Relaxed structures from a DFT study of gaseous HfCl3(NCO); name: trichloro(isocyanato)hafnium

They can include metastable forms and fragments. An ion may have rearranged or come apart. Learned potentials proposed many of the starting structures.

The neutral form of HfCl3(NCO) (1 C, 3 Cl, 1 Hf, 1 N and 1 O atoms, singlet), relaxed in ωB97X-D3(BJ):
7
pbc="F F F"
Hf -0.743 0.33 -0.659
Cl -0.648 -0.943 -2.598
Cl -0.366 2.565 -1.16
Cl -2.819 0.083 0.349
O 2.36 -1.049 2.097
C 1.536 -0.683 1.365
N 0.68 -0.303 0.606

The cation of HfCl3(NCO) (1 C, 3 Cl, 1 Hf, 1 N and 1 O atoms, charge +1, doublet), relaxed in ωB97X-D3(BJ):
7
pbc="F F F"
Hf -0.916 0.304 -0.772
Cl -0.694 -0.914 -2.684
Cl -0.18 2.459 -0.921
Cl -2.928 0.046 0.264
O 2.456 -0.902 2.098
C 1.592 -0.637 1.387
N 0.669 -0.356 0.628

The anion of HfCl3(NCO) (1 C, 3 Cl, 1 Hf, 1 N and 1 O atoms, charge -1, doublet), relaxed in ωB97X-D3(BJ):
7
pbc="F F F"
Hf -0.983 0.248 -0.39
Cl -0.97 -1.518 -2.039
Cl -0.693 2.634 -0.151
Cl -3.336 0.159 0.149
O 3.076 -0.774 1.218
C 1.996 -0.507 0.809
N 0.91 -0.241 0.404

The neutral form of HfCl2(NCO) (1 C, 2 Cl, 1 Hf, 1 N and 1 O atoms, doublet), relaxed in ωB97X-D3(BJ):
6
pbc="F F F"
Hf -1.17 -0.172 0.329
Cl -1.834 -2.285 1.059
Cl -2.679 1.601 0.213
O 3.019 0.442 -0.845
C 1.909 0.287 -0.537
N 0.756 0.127 -0.218

The cation of HfCl2(NCO) (1 C, 2 Cl, 1 Hf, 1 N and 1 O atoms, charge +1, singlet), relaxed in ωB97X-D3(BJ):
6
pbc="F F F"
Hf -1.298 -0.352 -0.188
Cl -1.593 -1.958 1.382
Cl -2.369 1.567 0.36
O 2.894 0.514 -0.528
C 1.78 0.255 -0.514
N 0.585 -0.026 -0.512

The anion of HfCl2(NCO) (1 C, 2 Cl, 1 Hf, 1 N and 1 O atoms, charge -1, singlet), relaxed in ωB97X-D3(BJ):
6
pbc="F F F"
Hf -1.196 -0.194 0.343
Cl -1.829 -2.371 1.077
Cl -2.728 1.629 0.23
O 3.045 0.492 -0.869
C 1.921 0.312 -0.551
N 0.786 0.131 -0.231
